Relaxed structures from a DFT study of Ag substituting for Ti at the (011) twin boundary in C54 TiSi2

They can include metastable forms and reference structures, such as a clean host or a free molecule. Learned potentials proposed many of the starting structures, and made any amorphous part.

A periodic cell (1 Ag, 64 Si and 31 Ti atoms), relaxed in r2SCAN:
96
Lattice="9.5577 0 0 4.7789 8.228 8.5215 4.7789 -8.228 8.5215" pbc="T T T"
Ti 2.384 0.002 0.013
Ti 5.971 -2.034 2.134
Ti 10.749 -2.034 2.127
Si 3.583 -0.717 2.131
Si 8.361 -0.694 2.13
Si 5.976 0.726 2.132
Si 10.747 0.724 2.131
Ti 3.582 2.055 2.131
Ti 8.361 2.055 2.131
Si 2.383 1.337 4.25
Ti 7.179 -4.09 4.266
Si 4.78 -2.771 4.265
Si 9.564 -2.79 4.26
Si 7.169 -1.321 4.266
Si 11.946 -1.324 4.264
Ti 4.781 0.003 4.252
Ti 9.558 0.014 4.269
Si 7.166 1.341 4.259
Si 4.78 2.781 4.251
Si 9.554 2.777 4.26
Ti 7.162 4.108 4.268
Ti 5.975 -6.157 6.402
Si 8.354 -4.85 6.41
Si 13.133 -4.835 6.399
Si 5.973 -3.389 6.397
Si 10.745 -3.396 6.399
Ti 8.354 -2.063 6.387
Ti 13.133 -2.052 6.396
Si 5.966 -0.715 6.385
Si 10.751 -0.722 6.388
Si 8.351 0.724 6.386
Si 13.132 0.741 6.376
Ti 10.753 2.043 6.382
Ti 5.967 2.069 6.382
Si 3.591 3.376 6.375
Si 8.37 3.393 6.385
Si 5.97 4.839 6.389
Si 10.755 4.832 6.386
Ti 3.587 6.166 6.395
Ti 11.942 -8.213 8.516
Si 9.56 -6.892 8.533
Si 14.335 -6.888 8.524
Si 7.163 -5.448 8.535
Si 11.945 -5.449 8.524
Ti 4.781 -4.122 8.516
Ti 9.561 -4.11 8.534
Si 7.169 -2.789 8.521
Si 11.949 -2.791 8.518
Si 4.786 -1.322 8.523
Si 9.558 -1.341 8.52
Ti 7.153 0.008 8.526
Ti 11.958 -0.018 8.52
Si 4.811 1.251 8.472
Si 9.557 1.354 8.509
Si 7.164 2.762 8.509
Si 11.91 2.864 8.473
Ti 9.569 4.111 8.526
Ti 14.323 4.137 8.52
Si 11.936 5.439 8.522
Si 7.163 5.457 8.518
Si 9.554 6.905 8.522
Si 14.33 6.906 8.518
Ti 10.751 -2.083 10.65
Si 10.636 0.624 10.614
Si 6.087 3.49 10.612
Si 10.754 -4.838 10.653
Si 15.526 -4.838 10.653
Si 8.361 -3.397 10.654
Si 13.14 -3.419 10.653
Ti 15.529 -2.084 10.655
Si 13.142 -0.892 10.652
Si 8.361 -0.764 10.652
Si 6.085 0.623 10.693
Ti 8.361 2.057 10.652
Ag 13.14 2.058 10.653
Si 10.637 3.49 10.693
Si 8.362 4.879 10.654
Si 13.139 5.006 10.653
Ti 16.72 -4.109 12.773
Si 9.553 -2.788 12.784
Si 14.33 -2.789 12.787
Si 11.935 -1.321 12.782
Si 16.72 -1.34 12.786
Ti 9.569 0.008 12.782
Ti 14.322 -0.015 12.786
Si 11.911 1.253 12.835
Si 16.722 1.355 12.796
Si 9.557 2.761 12.797
Si 14.366 2.864 12.836
Ti 16.711 4.111 12.782
Ti 13.146 -2.053 14.909
Si 10.757 -0.714 14.92
Si 15.529 -0.723 14.917
Si 8.371 0.725 14.922
Si 13.148 0.739 14.932
Ti 15.526 2.043 14.922

A periodic cell (1 Ag, 128 Si and 63 Ti atoms), relaxed in r2SCAN with the first 40 atoms held:
192
Lattice="9.5577 5.9227 0 -9.5577 5.9227 0 0 0 23.9105" pbc="T T T"
Ti -0.637 1.711 0
Ti -4.143 4.672 0
Ti 0.637 4.673 0
Ti 5.416 4.672 0
Ti -5.416 7.634 0
Ti -0.637 7.634 0
Ti 4.142 7.634 0
Ti 0.637 10.595 0
Si -3 2.649 1.154
Si 1.779 2.649 1.154
Si -6.558 5.611 1.154
Si -1.779 5.611 1.154
Si 3 5.611 1.154
Si 7.779 5.611 1.154
Si -3 8.572 1.154
Si 1.779 8.572 1.154
Si 0.604 0.649 1.992
Si -5.383 3.61 1.992
Si -0.604 3.61 1.992
Si 4.175 3.611 1.992
Si -4.175 6.572 1.992
Si 0.604 6.572 1.992
Si 5.383 6.572 1.992
Si -0.604 9.533 1.992
Si 0.604 0.649 21.918
Si -5.383 3.61 21.918
Si -0.604 3.61 21.918
Si 4.175 3.611 21.918
Si -4.175 6.572 21.918
Si 0.604 6.572 21.918
Si 5.383 6.572 21.918
Si -0.604 9.533 21.918
Si -3 2.649 22.756
Si 1.779 2.649 22.756
Si -6.558 5.611 22.756
Si -1.779 5.611 22.756
Si 3 5.611 22.756
Si 7.779 5.611 22.756
Si -3 8.572 22.756
Si 1.779 8.572 22.756
Ti -1.78 1.574 3.026
Ti -3.001 4.534 3.025
Ti 1.778 4.535 3.028
Ti 6.558 4.534 3.026
Ti -6.555 7.497 3.026
Ti -1.778 7.496 3.026
Ti 2.999 7.497 3.029
Ti 1.777 10.457 3.026
Si 0.591 2.504 3.974
Si -5.366 5.466 3.974
Si -0.59 5.468 3.976
Si 4.19 5.465 3.976
Si -4.189 8.43 3.978
Si 0.586 8.426 3.978
Si 5.365 8.431 3.978
Si -0.592 11.388 3.972
Si -1.79 3.515 5.013
Si 2.994 3.517 5.018
Si -7.769 6.478 5.012
Si -2.991 6.478 5.017
Si 1.785 6.482 5.024
Si 6.56 6.477 5.014
Si -1.786 9.44 5.021
Si 2.992 9.443 5.019
Ti -0.598 1.479 5.967
Ti -4.185 4.44 5.977
Ti 0.598 4.436 5.968
Ti 5.376 4.438 5.98
Ti -5.372 7.397 5.975
Ti -0.598 7.399 5.989
Ti 4.174 7.398 5.973
Ti 0.597 10.365 5.965
Si -2.997 2.398 6.92
Si 1.789 2.394 6.922
Si -6.569 5.357 6.919
Si -1.792 5.355 6.921
Si 2.991 5.353 6.926
Si 7.762 5.365 6.919
Si -2.987 8.32 6.929
Si 1.786 8.321 6.927
Si 0.596 0.454 7.949
Si -5.378 3.414 7.977
Si -0.589 3.396 7.953
Si 4.188 3.407 7.97
Si -4.185 6.371 7.975
Si 0.595 6.382 8.001
Si 5.363 6.377 7.975
Si -0.598 9.355 7.968
Ti -1.792 1.386 8.917
Ti -3 4.327 8.917
Ti 1.778 4.319 8.91
Ti 6.566 4.342 8.921
Ti -6.561 7.303 8.922
Ti -1.773 7.289 8.921
Ti 1.776 10.276 8.917
Ti 2.977 7.307 8.951
Si -0.598 5.155 9.857
Si 4.193 5.251 9.948
Si 0.587 8.222 9.863
Si -0.584 11.218 9.922
Si 0.602 2.286 9.957
Si -5.392 5.257 9.952
Si -4.163 8.241 9.968
Si 5.379 8.214 9.958
Si -1.8 3.249 10.811
Si 2.994 3.261 10.801
Si 1.871 6.128 10.797
Si -7.771 6.223 10.801
Si -3.094 6.196 10.766
Si 6.571 6.214 10.801
Si 2.985 9.192 10.808
Si -1.715 9.281 10.807
Ti -0.627 1.231 11.956
Ti 0.638 4.138 11.956
Ti -4.144 4.191 11.955
Ti 5.43 4.176 11.956
Ag -0.639 6.945 11.954
Ti -5.401 7.175 11.956
Ti 4.143 7.159 11.956
Ti 0.603 10.154 11.955
Si -1.799 3.251 13.1
Si 2.995 3.262 13.11
Si 1.871 6.127 13.114
Si -7.772 6.221 13.111
Si -3.094 6.196 13.146
Si 6.57 6.214 13.111
Si 2.986 9.192 13.104
Si -1.714 9.28 13.106
Si -4.163 8.242 13.944
Si 0.601 2.285 13.955
Si -5.392 5.258 13.959
Si 4.192 5.252 13.962
Si 0.586 8.222 14.049
Si 5.379 8.214 13.954
Si -0.585 11.219 13.988
Si -0.598 5.156 14.055
Ti -1.792 1.388 14.993
Ti -3.001 4.327 14.995
Ti 1.777 4.319 15.002
Ti 6.565 4.342 14.991
Ti -6.561 7.304 14.987
Ti -1.772 7.289 14.989
Ti 2.976 7.309 14.959
Ti 1.775 10.275 14.996
Si -5.377 3.414 15.933
Si 4.187 3.406 15.942
Si -4.185 6.37 15.937
Si 0.595 6.384 15.911
Si 5.363 6.377 15.937
Si -0.599 9.355 15.944
Si 0.595 0.453 15.963
Si -0.59 3.395 15.956
Si -2.997 2.399 16.99
Si 1.788 2.396 16.987
Si -6.568 5.357 16.992
Si -1.792 5.354 16.99
Si 2.99 5.352 16.986
Si 7.761 5.365 16.992
Si -2.988 8.321 16.981
Si 1.785 8.322 16.984
Ti -0.599 1.477 17.945
Ti -4.185 4.442 17.932
Ti 0.598 4.438 17.941
Ti 5.375 4.441 17.929
Ti -5.372 7.396 17.937
Ti -0.599 7.398 17.923
Ti 4.174 7.397 17.94
Ti 0.597 10.367 17.944
Si -1.79 3.514 18.898
Si 2.994 3.518 18.892
Si -7.769 6.48 18.898
Si -2.991 6.48 18.893
Si 1.786 6.483 18.886
Si 6.56 6.477 18.896
Si -1.787 9.44 18.89
Si 2.992 9.444 18.893
Si 0.591 2.505 19.936
Si -5.367 5.467 19.935
Si -0.59 5.47 19.932
Si 4.19 5.466 19.933
Si -4.189 8.431 19.932
Si 0.585 8.427 19.933
Si 5.365 8.433 19.932
Si -0.591 11.389 19.938
Ti -1.779 1.574 20.884
Ti -3.001 4.534 20.887
Ti 1.778 4.534 20.884
Ti 6.557 4.534 20.886
Ti -6.555 7.499 20.884
Ti -1.778 7.496 20.884
Ti 3 7.497 20.881
Ti 1.777 10.456 20.885

A periodic cell (1 Ag, 128 Si and 63 Ti atoms), relaxed in r2SCAN with the first 40 atoms held:
192
Lattice="9.5577 5.9227 0 -9.5577 5.9227 0 0 0 23.9105" pbc="T T T"
Ti -0.637 1.711 0
Ti -4.143 4.672 0
Ti 0.637 4.673 0
Ti 5.416 4.672 0
Ti -5.416 7.634 0
Ti -0.637 7.634 0
Ti 4.142 7.634 0
Ti 0.637 10.595 0
Si -3 2.649 1.154
Si 1.779 2.649 1.154
Si -6.558 5.611 1.154
Si -1.779 5.611 1.154
Si 3 5.611 1.154
Si 7.779 5.611 1.154
Si -3 8.572 1.154
Si 1.779 8.572 1.154
Si 0.604 0.649 1.992
Si -5.383 3.61 1.992
Si -0.604 3.61 1.992
Si 4.175 3.611 1.992
Si -4.175 6.572 1.992
Si 0.604 6.572 1.992
Si 5.383 6.572 1.992
Si -0.604 9.533 1.992
Si 0.604 0.649 21.918
Si -5.383 3.61 21.918
Si -0.604 3.61 21.918
Si 4.175 3.611 21.918
Si -4.175 6.572 21.918
Si 0.604 6.572 21.918
Si 5.383 6.572 21.918
Si -0.604 9.533 21.918
Si -3 2.649 22.756
Si 1.779 2.649 22.756
Si -6.558 5.611 22.756
Si -1.779 5.611 22.756
Si 3 5.611 22.756
Si 7.779 5.611 22.756
Si -3 8.572 22.756
Si 1.779 8.572 22.756
Ti -1.777 1.577 3.02
Ti -3.001 4.536 3.019
Ti 1.782 4.532 3.027
Ti 6.558 4.535 3.038
Ti -6.558 7.497 3.031
Ti -1.774 7.49 3.017
Ti 3.002 7.497 3.029
Ti 1.771 10.456 3.025
Si 0.587 2.502 3.969
Si -5.371 5.464 3.968
Si -0.586 5.46 3.97
Si 4.195 5.468 3.973
Si -4.187 8.422 3.966
Si 0.591 8.421 3.974
Si 5.365 8.434 3.966
Si -0.592 11.391 3.975
Si -1.784 3.526 5.006
Si 2.996 3.514 5.021
Si -7.777 6.486 5.027
Si -2.989 6.455 4.996
Si 1.789 6.474 5.013
Si 6.56 6.505 5.022
Si -1.78 9.438 5.032
Si 2.988 9.447 5.022
Ti -0.598 1.492 5.978
Ti -4.193 4.437 5.974
Ti 0.591 4.439 5.978
Ti 5.388 4.428 5.957
Ti -5.371 7.381 5.962
Ti -0.595 7.375 5.962
Ti 4.187 7.403 5.962
Ti 0.586 10.357 5.991
Si 7.814 5.335 6.816
Si -2.989 8.199 6.814
Si -2.978 2.399 6.904
Si 1.779 2.386 6.921
Si -6.567 5.349 6.929
Si -1.794 5.348 6.938
Si 2.989 5.383 6.938
Si 1.803 8.295 6.913
Si 4.074 3.362 7.865
Si -0.463 9.219 7.937
Si 0.585 0.445 7.965
Si -5.372 3.412 7.974
Si -0.59 3.404 7.975
Si -4.202 6.388 8.005
Si 0.576 6.362 7.982
Si 5.327 6.503 8.012
Ag 6.493 4.341 8.82
Ti -1.789 1.394 8.94
Ti -3.002 4.334 8.935
Ti 1.786 4.339 8.935
Ti -6.547 7.313 8.939
Ti -1.796 7.297 8.936
Ti 3.007 7.29 8.938
Ti 1.775 10.262 8.937
Si 0.591 2.307 9.976
Si -5.385 5.261 9.986
Si -0.608 5.268 9.98
Si -4.202 8.133 9.981
Si 0.607 8.231 10
Si 5.368 8.217 9.971
Si -0.519 11.254 10.002
Si 4.054 5.307 10.075
Si 2.995 3.238 10.811
Si -1.79 3.271 10.823
Si -7.765 6.235 10.829
Si -2.994 6.197 10.831
Si 1.764 6.234 10.827
Si -1.781 9.227 10.824
Si 2.991 9.19 10.822
Si 6.56 6.297 10.883
Ti -0.645 1.251 11.983
Ti -4.155 4.19 11.984
Ti 0.628 4.204 11.973
Ti 5.416 4.212 11.982
Ti -5.419 7.147 11.987
Ti -0.648 7.157 11.974
Ti 4.144 7.183 11.991
Ti 0.606 10.122 11.959
Si -1.778 3.273 13.133
Si 3.001 3.265 13.12
Si -7.806 6.225 13.135
Si -3.013 6.226 13.128
Si 1.771 6.227 13.131
Si -1.775 9.191 13.122
Si 2.985 9.197 13.13
Si 6.542 6.245 13.165
Si 0.599 2.308 13.972
Si -5.391 5.263 13.972
Si -0.611 5.267 13.963
Si 4.168 5.268 13.971
Si -4.182 8.227 13.964
Si 0.597 8.218 13.971
Si 5.37 8.239 13.988
Si -0.616 11.192 13.97
Ti -1.777 1.389 15.011
Ti -3.005 4.344 15.002
Ti 1.777 4.34 14.995
Ti 6.549 4.339 14.989
Ti -6.562 7.305 14.989
Ti -1.784 7.3 14.996
Ti 2.993 7.308 14.993
Ti 1.765 10.262 15.004
Si 0.586 6.37 15.948
Si -0.599 9.332 15.945
Si 0.586 0.45 15.95
Si -5.378 3.406 15.956
Si -0.592 3.412 15.955
Si 4.184 3.407 15.951
Si -4.195 6.37 15.95
Si 5.366 6.367 15.955
Si -2.998 2.401 16.993
Si 1.785 2.398 16.989
Si -6.571 5.363 16.989
Si -1.791 5.359 16.992
Si 2.987 5.359 16.99
Si 7.764 5.356 16.991
Si -2.995 8.32 16.989
Si 1.783 8.318 16.991
Ti -0.601 1.476 17.943
Ti -4.187 4.442 17.94
Ti 0.595 4.441 17.94
Ti 5.371 4.44 17.94
Ti -5.378 7.398 17.945
Ti -0.6 7.398 17.943
Ti 4.179 7.397 17.947
Ti 0.593 10.363 17.937
Si -1.788 3.518 18.897
Si 2.99 3.517 18.896
Si -7.773 6.478 18.895
Si -2.994 6.48 18.896
Si 1.786 6.48 18.895
Si 6.562 6.479 18.895
Si -1.79 9.441 18.895
Si 2.989 9.441 18.895
Si 0.589 2.506 19.935
Si -5.37 5.467 19.938
Si -0.592 5.466 19.936
Si 4.188 5.467 19.937
Si -4.19 8.431 19.936
Si 0.589 8.428 19.936
Si 5.368 8.431 19.936
Si -0.592 11.389 19.936
Ti -1.778 1.574 20.885
Ti -3.001 4.534 20.889
Ti 1.777 4.533 20.888
Ti 6.556 4.533 20.888
Ti -6.558 7.498 20.885
Ti -1.778 7.498 20.885
Ti 3 7.497 20.885
Ti 1.777 10.456 20.888

A slab (1 Ag, 128 Si and 63 Ti atoms), relaxed in r2SCAN with the first 40 atoms held:
192
Lattice="9.5577 5.9227 0 -9.5577 5.9227 0 0 0 36.36" pbc="T T F"
Si 0.636 0.672 14.702
Si -5.349 3.63 14.705
Si -0.57 3.63 14.705
Si 4.209 3.63 14.705
Si -4.143 6.595 14.702
Si 0.636 6.595 14.702
Si 5.415 6.595 14.702
Si -0.57 9.553 14.705
Si -2.964 2.669 15.547
Si 1.815 2.669 15.547
Si -6.527 5.633 15.548
Si -1.748 5.633 15.548
Si 3.031 5.633 15.548
Si 7.81 5.633 15.548
Si -2.964 8.592 15.547
Si 1.815 8.592 15.547
Ti -0.604 1.732 16.701
Ti -4.108 4.691 16.7
Ti 0.671 4.692 16.7
Ti 5.45 4.691 16.7
Ti -5.383 7.656 16.701
Ti -0.604 7.655 16.701
Ti 4.175 7.655 16.701
Ti 0.671 10.614 16.7
Si -2.963 2.673 17.856
Si 1.816 2.673 17.856
Si -6.526 5.635 17.856
Si -1.747 5.635 17.856
Si 3.032 5.635 17.856
Si 7.811 5.635 17.856
Si -2.963 8.596 17.856
Si 1.816 8.596 17.856
Si 0.637 0.671 18.694
Si -5.348 3.632 18.695
Si -0.569 3.632 18.695
Si 4.21 3.632 18.695
Si -4.142 6.594 18.694
Si 0.637 6.594 18.694
Si 5.416 6.594 18.694
Si -0.569 9.555 18.695
Si -0.214 3.079 6.499
Si 4.564 3.079 6.499
Si -0.214 9.001 6.499
Si 4.563 9.002 6.499
Si -5.43 5.341 6.906
Si -0.651 5.34 6.906
Si 4.127 5.34 6.906
Si -0.651 11.263 6.906
Ti -2.95 4.286 7.747
Ti 1.829 4.286 7.748
Ti 6.608 4.286 7.748
Ti 1.829 10.209 7.748
Ti -1.766 1.413 7.803
Ti -6.545 7.336 7.803
Ti -1.766 7.336 7.803
Ti 3.013 7.336 7.803
Si -8.889 6.335 8.735
Si -4.11 6.335 8.735
Si 0.669 6.335 8.735
Si 5.448 6.335 8.735
Si -5.332 3.397 8.819
Si -0.553 3.397 8.819
Si 4.226 3.397 8.819
Si -0.553 9.32 8.819
Si -2.966 2.441 9.728
Si 1.813 2.441 9.728
Si -6.501 5.354 9.727
Si -1.722 5.354 9.726
Si 3.056 5.354 9.727
Si 7.835 5.354 9.726
Si -2.966 8.363 9.728
Si 1.812 8.363 9.728
Ti -0.564 1.477 10.704
Ti -4.131 4.471 10.729
Ti 0.648 4.471 10.728
Ti 5.427 4.471 10.729
Ti -5.343 7.4 10.703
Ti -0.564 7.4 10.704
Ti 4.215 7.4 10.703
Ti 0.648 10.394 10.728
Si -1.752 3.527 11.686
Si 3.027 3.527 11.686
Si -7.726 6.507 11.669
Si -2.947 6.507 11.669
Si 1.832 6.507 11.669
Si 6.611 6.507 11.669
Si -1.752 9.45 11.686
Si 3.027 9.45 11.686
Si 0.622 2.517 12.719
Si -5.333 5.481 12.723
Si -0.554 5.48 12.723
Si 4.225 5.48 12.723
Si -4.157 8.44 12.719
Si 0.622 8.44 12.719
Si 5.4 8.441 12.719
Si -0.554 11.403 12.723
Ti -1.749 1.593 13.671
Ti -2.965 4.554 13.672
Ti 1.814 4.553 13.673
Ti 6.593 4.554 13.672
Ti -6.528 7.516 13.67
Ti -1.749 7.516 13.67
Ti 3.03 7.516 13.671
Ti 1.814 10.476 13.672
Ti -1.744 1.595 19.729
Ti -2.968 4.556 19.727
Ti 1.813 4.556 19.726
Ti 6.593 4.555 19.732
Ti -6.525 7.517 19.728
Ti -1.745 7.52 19.732
Ti 3.034 7.516 19.726
Ti 1.813 10.478 19.727
Si 0.624 2.528 20.679
Si -5.335 5.491 20.684
Si -0.556 5.487 20.678
Si 4.223 5.489 20.68
Si -4.157 8.449 20.683
Si 5.399 8.449 20.679
Si 0.623 8.451 20.685
Si -0.551 11.407 20.682
Si -1.757 3.54 21.721
Si 3.023 3.536 21.72
Si -7.738 6.498 21.723
Si -2.957 6.5 21.724
Si 1.822 6.494 21.716
Si 6.6 6.501 21.722
Si -1.756 9.468 21.736
Si 3.023 9.458 21.721
Ti -0.566 1.499 22.668
Ti -4.148 4.46 22.679
Ti 0.627 4.46 22.677
Ti 5.408 4.46 22.678
Ti -5.342 7.417 22.68
Ti -0.566 7.421 22.68
Ti 4.216 7.416 22.68
Ti 0.625 10.383 22.7
Si -2.954 2.418 23.625
Si 1.825 2.425 23.628
Si -6.534 5.38 23.626
Si -1.762 5.379 23.641
Si 3.021 5.381 23.636
Si 7.792 5.389 23.644
Si -2.963 8.339 23.642
Si 1.823 8.342 23.629
Si 0.622 0.477 24.675
Si -5.334 3.433 24.685
Si -0.565 3.431 24.668
Si 4.224 3.427 24.677
Si -4.148 6.372 24.674
Si 0.616 6.365 24.657
Si 5.422 6.385 24.676
Si -0.566 9.389 24.729
Ti -1.759 1.425 25.642
Ti -6.536 7.321 25.621
Ti -1.763 7.325 25.637
Ti 3.04 7.322 25.619
Ti 1.831 10.257 25.605
Ti -2.954 4.325 25.651
Ti 6.621 4.34 25.675
Ti 1.822 4.357 25.652
Si 0.636 2.313 26.629
Si -5.388 5.284 26.634
Si -0.602 5.282 26.627
Si 4.221 5.275 26.591
Si -4.136 8.232 26.647
Si 0.634 8.159 26.552
Si -0.562 11.254 26.616
Si 5.43 8.21 26.67
Si -2.992 6.242 27.538
Si -7.759 6.283 27.536
Si 1.815 6.29 27.505
Si 3.016 3.28 27.628
Si 6.626 6.237 27.563
Si 3.112 9.165 27.599
Si -1.742 3.285 27.658
Si -1.76 9.203 27.668
Ag 0.709 9.979 28.513
Ti -0.554 1.255 28.643
Ti -4.218 4.271 28.581
Ti 0.647 4.286 28.566
Ti 5.345 4.269 28.613
Ti -5.389 7.147 28.608
Ti -0.616 7.105 28.581
Ti 4.205 7.063 28.666
Si -3.075 2.311 29.492
Si -3.046 8.155 29.451
Si 1.832 2.3 29.557
Si 3.011 4.572 29.73
Si -7.395 5.899 29.835
Si -2.557 5.875 29.833
Si 1.706 6.538 29.811
Si 6.896 5.984 29.883

A slab (128 Si and 64 Ti atoms), relaxed in r2SCAN with the first 40 atoms held:
192
Lattice="9.5577 5.9227 0 -9.5577 5.9227 0 0 0 36.36" pbc="T T F"
Si 0.636 0.672 14.702
Si -5.349 3.63 14.705
Si -0.57 3.63 14.705
Si 4.209 3.63 14.705
Si -4.143 6.595 14.702
Si 0.636 6.595 14.702
Si 5.415 6.595 14.702
Si -0.57 9.553 14.705
Si -2.964 2.669 15.547
Si 1.815 2.669 15.547
Si -6.527 5.633 15.548
Si -1.748 5.633 15.548
Si 3.031 5.633 15.548
Si 7.81 5.633 15.548
Si -2.964 8.592 15.547
Si 1.815 8.592 15.547
Ti -0.604 1.732 16.701
Ti -4.108 4.691 16.7
Ti 0.671 4.692 16.7
Ti 5.45 4.691 16.7
Ti -5.383 7.656 16.701
Ti -0.604 7.655 16.701
Ti 4.175 7.655 16.701
Ti 0.671 10.614 16.7
Si -2.963 2.673 17.856
Si 1.816 2.673 17.856
Si -6.526 5.635 17.856
Si -1.747 5.635 17.856
Si 3.032 5.635 17.856
Si 7.811 5.635 17.856
Si -2.963 8.596 17.856
Si 1.816 8.596 17.856
Si 0.637 0.671 18.694
Si -5.348 3.632 18.695
Si -0.569 3.632 18.695
Si 4.21 3.632 18.695
Si -4.142 6.594 18.694
Si 0.637 6.594 18.694
Si 5.416 6.594 18.694
Si -0.569 9.555 18.695
Si -0.213 3.078 6.498
Si 4.566 3.077 6.498
Si -0.213 9 6.498
Si 4.565 9.001 6.498
Si -5.43 5.34 6.906
Si -0.651 5.34 6.906
Si 4.128 5.34 6.906
Si -0.651 11.262 6.906
Ti -2.951 4.286 7.746
Ti 1.828 4.286 7.747
Ti 6.607 4.286 7.746
Ti 1.829 10.208 7.747
Ti -1.767 1.413 7.801
Ti -6.547 7.336 7.801
Ti -1.768 7.336 7.801
Ti 3.011 7.336 7.801
Si -8.89 6.335 8.734
Si -4.111 6.335 8.734
Si 0.668 6.335 8.734
Si 5.447 6.335 8.734
Si -5.333 3.397 8.818
Si -0.554 3.396 8.818
Si 4.225 3.396 8.818
Si -0.554 9.319 8.818
Si -2.967 2.44 9.727
Si 1.812 2.441 9.727
Si -6.502 5.354 9.725
Si -1.723 5.354 9.725
Si 3.056 5.354 9.726
Si 7.835 5.354 9.725
Si -2.967 8.363 9.727
Si 1.812 8.363 9.727
Ti -0.564 1.477 10.703
Ti -4.131 4.471 10.728
Ti 0.647 4.471 10.728
Ti 5.427 4.471 10.728
Ti -5.343 7.4 10.703
Ti -0.564 7.4 10.703
Ti 4.215 7.4 10.703
Ti 0.648 10.394 10.728
Si -1.753 3.527 11.686
Si 3.026 3.527 11.686
Si -7.726 6.507 11.668
Si -2.947 6.507 11.668
Si 1.831 6.507 11.668
Si 6.61 6.507 11.668
Si -1.753 9.45 11.686
Si 3.026 9.45 11.686
Si 0.621 2.518 12.718
Si -5.333 5.48 12.723
Si -0.554 5.48 12.723
Si 4.225 5.48 12.723
Si -4.157 8.44 12.719
Si 0.621 8.44 12.719
Si 5.4 8.44 12.719
Si -0.555 11.403 12.723
Ti -1.749 1.593 13.67
Ti -2.965 4.554 13.672
Ti 1.814 4.553 13.672
Ti 6.593 4.554 13.672
Ti -6.528 7.516 13.67
Ti -1.749 7.516 13.67
Ti 3.03 7.516 13.671
Ti 1.814 10.476 13.672
Ti -1.745 1.596 19.73
Ti -2.966 4.555 19.727
Ti 1.813 4.556 19.727
Ti 6.591 4.556 19.729
Ti -6.524 7.517 19.729
Ti -1.745 7.519 19.731
Ti 3.034 7.517 19.727
Ti 1.813 10.48 19.727
Si 0.624 2.528 20.681
Si -5.335 5.488 20.684
Si -0.554 5.487 20.681
Si 4.221 5.489 20.681
Si -4.156 8.45 20.683
Si 0.626 8.453 20.683
Si 5.401 8.451 20.683
Si -0.554 11.412 20.682
Si -1.756 3.54 21.727
Si 3.023 3.538 21.723
Si -7.735 6.5 21.724
Si -2.957 6.499 21.725
Si 1.819 6.496 21.719
Si 6.604 6.499 21.723
Si -1.756 9.466 21.725
Si 3.024 9.463 21.724
Ti -0.56 1.498 22.68
Ti -4.148 4.462 22.683
Ti 0.627 4.453 22.679
Ti 5.407 4.462 22.675
Ti -5.342 7.416 22.681
Ti -0.565 7.422 22.673
Ti 4.216 7.42 22.682
Ti 0.626 10.386 22.683
Si -2.948 2.418 23.639
Si 1.824 2.418 23.635
Si -6.537 5.377 23.637
Si -1.757 5.38 23.638
Si 3.022 5.38 23.635
Si 7.797 5.389 23.643
Si -2.96 8.347 23.634
Si 1.819 8.348 23.633
Si 0.622 0.462 24.686
Si -5.323 3.431 24.685
Si -0.559 3.429 24.684
Si 4.221 3.426 24.671
Si -4.145 6.38 24.671
Si 0.62 6.377 24.658
Si 5.424 6.378 24.665
Si -0.567 9.362 24.669
Ti -2.951 4.333 25.649
Ti 1.819 4.36 25.649
Ti -6.528 7.332 25.63
Ti -1.761 7.349 25.635
Ti 3.049 7.327 25.602
Ti -1.741 1.404 25.653
Ti 6.614 4.346 25.663
Ti 1.821 10.272 25.656
Si -5.365 5.294 26.622
Si -0.607 5.298 26.606
Si 4.223 5.298 26.591
Si 0.626 8.221 26.573
Si 0.648 2.319 26.655
Si -4.138 8.248 26.652
Si 5.441 8.221 26.657
Si -0.553 11.233 26.712
Si -7.733 6.251 27.536
Si -2.993 6.257 27.528
Si 1.81 6.312 27.467
Si -1.732 3.288 27.649
Si 3.033 3.318 27.634
Si 6.624 6.256 27.564
Si 3.109 9.188 27.581
Si -1.702 9.238 27.654
Ti -0.632 7.149 28.541
Ti 0.803 10.051 28.528
Ti -4.198 4.275 28.559
Ti 5.337 4.301 28.614
Ti 0.643 4.359 28.571
Ti -5.384 7.173 28.617
Ti -0.549 1.265 28.66
Ti 4.207 7.104 28.655
Si -3.051 8.174 29.406
Si -3.074 2.327 29.502
Si 1.82 2.384 29.535
Si 2.996 4.713 29.691
Si -2.585 5.906 29.832
Si 1.68 6.689 29.767
Si -7.559 6.017 29.873
Si 6.905 5.998 29.886
